Relaxed structures: R-3m Sb2Te3(0001) on P21/c As2S3(010)

6 cells of Sb2Te3(0001) on 2 of As2S3(010), with [1-210] along [100]; the film is strained by +3.2% and −0.6% in the plane and −1.5% along its normal. The learned potential PET-MAD placed the film on the substrate, for up to three pairs of terminations. DFT then relaxed up to 6 Å on each side of the interface, with the rest of the substrate held and the rest of the film rigid, and the same atoms of each slab alone.

The interface (32 As, 48 S, 36 Sb and 54 Te atoms), relaxed in r2SCAN+rVV10:
170
Lattice="4.2578 0 0 -0.1768 22.9432 0 0 0 61.44" pbc="T T F"
S 0.108 9.723 6.776
S 0.019 21.195 6.776
S 0.158 4.653 6.871
S 0.07 16.124 6.871
As 1.598 11.314 7.453
As 1.51 22.785 7.453
As 1.663 3.079 7.553
As 1.574 14.551 7.553
S 2.47 7.175 7.776
S 2.381 18.647 7.776
S 0.378 1.438 8.498
S 0.289 12.909 8.498
As 3.77 5.612 8.813
As 3.75 8.818 8.754
As 3.682 17.084 8.813
As 3.661 20.289 8.754
S 2.23 10.385 9.401
S 2.141 21.856 9.401
S 2.284 4.006 9.527
S 2.195 15.477 9.527
S 2.025 7.484 11.584
S 1.936 18.955 11.584
S 2.08 1.14 11.764
S 1.991 12.611 11.764
As 0.55 5.888 12.314
As 0.462 17.359 12.314
As 0.57 2.692 12.438
As 0.482 14.164 12.438
S 3.926 10.07 12.581
S 3.838 21.542 12.581
S 1.842 4.334 13.417
S 1.753 15.806 13.417
As 2.655 8.428 13.56
As 2.566 19.9 13.56
As 2.724 0.152 13.684
As 2.635 11.623 13.684
S 4.164 6.875 14.234
S 4.076 18.347 14.234
S 4.198 1.748 14.414
S 4.109 13.22 14.414
S -0.028 9.724 16.389
S -0.117 21.195 16.389
S 0.005 4.596 16.568
S -0.084 16.068 16.568
As 1.446 11.32 17.119
As 1.357 22.791 17.119
As 1.515 3.043 17.242
As 1.426 14.515 17.242
S 2.328 7.137 17.386
S 2.239 18.609 17.386
S 0.243 1.401 18.221
S 0.155 12.873 18.221
As 3.599 8.779 18.365
As 3.511 20.251 18.365
As 3.619 5.584 18.489
As 3.531 17.056 18.489
S 2.09 10.332 19.039
S 2.001 21.804 19.039
S 2.145 3.988 19.219
S 2.057 15.46 19.219
S 1.857 7.53 21.348
S 1.791 19.039 21.282
S 1.919 1.121 21.434
S 1.84 12.541 21.418
As 0.345 14.163 21.912
As 0.334 17.379 21.865
As 0.414 2.688 22.086
As 0.391 5.917 22.051
S 3.79 10.101 22.434
S 3.709 21.522 22.387
S 1.637 15.803 22.878
S 1.679 4.334 23.095
As 2.482 8.454 23.339
As 2.438 19.851 23.312
As 2.553 0.178 23.393
As 2.492 11.744 23.434
S 3.931 18.214 23.867
S 3.977 6.854 24.009
S 3.969 13.399 23.96
S 4.032 1.78 24.073
Te 4.136 4.303 26.94
Te 1.915 15.771 26.899
Te 2.042 0.486 26.99
Te 1.977 8.135 26.974
Te 4.063 11.874 26.98
Te 4.002 19.676 26.975
Sb 4.151 1.827 28.638
Sb 2.003 5.602 28.623
Sb 1.95 13.274 28.616
Sb 4.035 17.079 28.58
Sb 4.08 9.425 28.666
Sb 1.901 20.939 28.675
Te 2.033 3.106 30.596
Te 4.13 6.903 30.61
Te 1.973 10.76 30.596
Te 4.06 14.579 30.553
Te 1.908 18.384 30.584
Te 4.002 22.231 30.616
Sb 2.06 0.616 32.555
Sb 4.159 4.44 32.555
Sb 2.001 8.264 32.555
Sb 4.1 12.088 32.555
Sb 1.942 15.912 32.555
Sb 4.041 19.736 32.555
Te 4.18 1.901 34.235
Te 2.021 5.725 34.235
Te 4.121 9.549 34.235
Te 1.962 13.373 34.235
Te 4.062 17.197 34.235
Te 1.904 21.021 34.235
Te 2.028 3.106 37.212
Te 4.127 6.93 37.212
Te 1.969 10.754 37.212
Te 4.068 14.578 37.212
Te 1.91 18.401 37.212
Te 4.009 22.225 37.212
Sb 2.051 0.566 38.888
Sb 4.151 4.39 38.888
Sb 1.993 8.214 38.888
Sb 4.092 12.038 38.888
Sb 1.934 15.861 38.888
Sb 4.033 19.685 38.888
Te 4.173 1.867 40.834
Te 2.015 5.691 40.834
Te 4.114 9.515 40.834
Te 1.956 13.339 40.834
Te 4.055 17.163 40.834
Te 1.897 20.987 40.834
Sb 2.04 3.166 42.782
Sb 4.139 6.99 42.782
Sb 1.981 10.813 42.782
Sb 4.08 14.637 42.782
Sb 1.922 18.461 42.782
Sb 4.021 22.285 42.782
Te 2.061 0.627 44.462
Te 4.16 4.451 44.462
Te 2.002 8.274 44.462
Te 4.101 12.098 44.462
Te 1.943 15.922 44.462
Te 4.042 19.746 44.462
Te 4.166 1.831 47.439
Te 2.008 5.655 47.439
Te 4.107 9.479 47.439
Te 1.949 13.303 47.439
Te 4.048 17.127 47.439
Te 1.89 20.951 47.439
Sb 2.032 3.115 49.115
Sb 4.131 6.939 49.115
Sb 1.973 10.763 49.115
Sb 4.072 14.587 49.115
Sb 1.914 18.411 49.115
Sb 4.013 22.235 49.115
Te 2.062 0.622 51.058
Te 4.162 4.446 51.058
Te 2.003 8.27 51.058
Te 4.103 12.094 51.058
Te 1.945 15.917 51.058
Te 4.044 19.741 51.058
Sb 4.191 1.939 53.011
Sb 2.033 5.763 53.011
Sb 4.132 9.587 53.011
Sb 1.974 13.411 53.011
Sb 4.073 17.235 53.011
Sb 1.915 21.059 53.011
Te 2.058 3.237 54.682
Te 4.157 7.061 54.682
Te 1.999 10.885 54.682
Te 4.098 14.709 54.682
Te 1.94 18.533 54.682
Te 4.039 22.357 54.682

The strained slab of R-3m Sb2Te3(0001) alone (36 Sb and 54 Te atoms), relaxed in r2SCAN+rVV10:
90
Lattice="4.2578 0 0 -0.1768 22.9432 0 0 0 40.96" pbc="T T F"
Te 2.036 0.489 6.637
Te 4.136 4.312 6.634
Te 1.976 8.137 6.634
Te 4.077 11.959 6.635
Te 1.918 15.782 6.635
Te 4.019 19.608 6.636
Sb 4.163 1.79 8.302
Sb 2.005 5.614 8.3
Sb 4.102 9.437 8.302
Sb 1.946 13.261 8.302
Sb 4.045 17.085 8.301
Sb 1.888 20.91 8.302
Te 2.029 3.109 10.255
Te 4.129 6.931 10.255
Te 1.969 10.754 10.256
Te 4.069 14.579 10.255
Te 1.911 18.402 10.255
Te 4.01 22.226 10.256
Sb 2.059 0.614 12.199
Sb 4.159 4.438 12.199
Sb 2.001 8.262 12.199
Sb 4.1 12.086 12.199
Sb 1.942 15.91 12.199
Sb 4.041 19.734 12.199
Te 4.18 1.899 13.878
Te 2.021 5.723 13.878
Te 4.121 9.547 13.878
Te 1.962 13.371 13.878
Te 4.062 17.195 13.878
Te 1.903 21.019 13.878
Te 2.028 3.104 16.856
Te 4.127 6.928 16.856
Te 1.969 10.752 16.856
Te 4.068 14.575 16.856
Te 1.91 18.399 16.856
Te 4.009 22.223 16.856
Sb 2.051 0.564 18.532
Sb 4.151 4.388 18.532
Sb 1.992 8.212 18.532
Sb 4.092 12.035 18.532
Sb 1.934 15.859 18.532
Sb 4.033 19.683 18.532
Te 4.173 1.865 20.478
Te 2.015 5.689 20.478
Te 4.114 9.513 20.478
Te 1.956 13.337 20.478
Te 4.055 17.161 20.478
Te 1.897 20.985 20.478
Sb 2.04 3.164 22.426
Sb 4.139 6.987 22.426
Sb 1.981 10.811 22.426
Sb 4.08 14.635 22.426
Sb 1.922 18.459 22.426
Sb 4.021 22.283 22.426
Te 2.061 0.625 24.106
Te 4.16 4.449 24.106
Te 2.002 8.272 24.106
Te 4.101 12.096 24.106
Te 1.943 15.92 24.106
Te 4.042 19.744 24.106
Te 4.166 1.829 27.083
Te 2.008 5.653 27.083
Te 4.107 9.477 27.083
Te 1.949 13.301 27.083
Te 4.048 17.125 27.083
Te 1.89 20.948 27.083
Sb 2.032 3.113 28.759
Sb 4.131 6.937 28.759
Sb 1.973 10.761 28.759
Sb 4.072 14.585 28.759
Sb 1.914 18.409 28.759
Sb 4.013 22.233 28.759
Te 2.062 0.62 30.701
Te 4.162 4.444 30.701
Te 2.003 8.268 30.701
Te 4.103 12.091 30.701
Te 1.944 15.915 30.701
Te 4.044 19.739 30.701
Sb 4.191 1.937 32.655
Sb 2.033 5.761 32.655
Sb 4.132 9.585 32.655
Sb 1.974 13.409 32.655
Sb 4.073 17.233 32.655
Sb 1.915 21.057 32.655
Te 2.058 3.235 34.326
Te 4.157 7.059 34.326
Te 1.999 10.883 34.326
Te 4.098 14.707 34.326
Te 1.94 18.531 34.326
Te 4.039 22.355 34.326
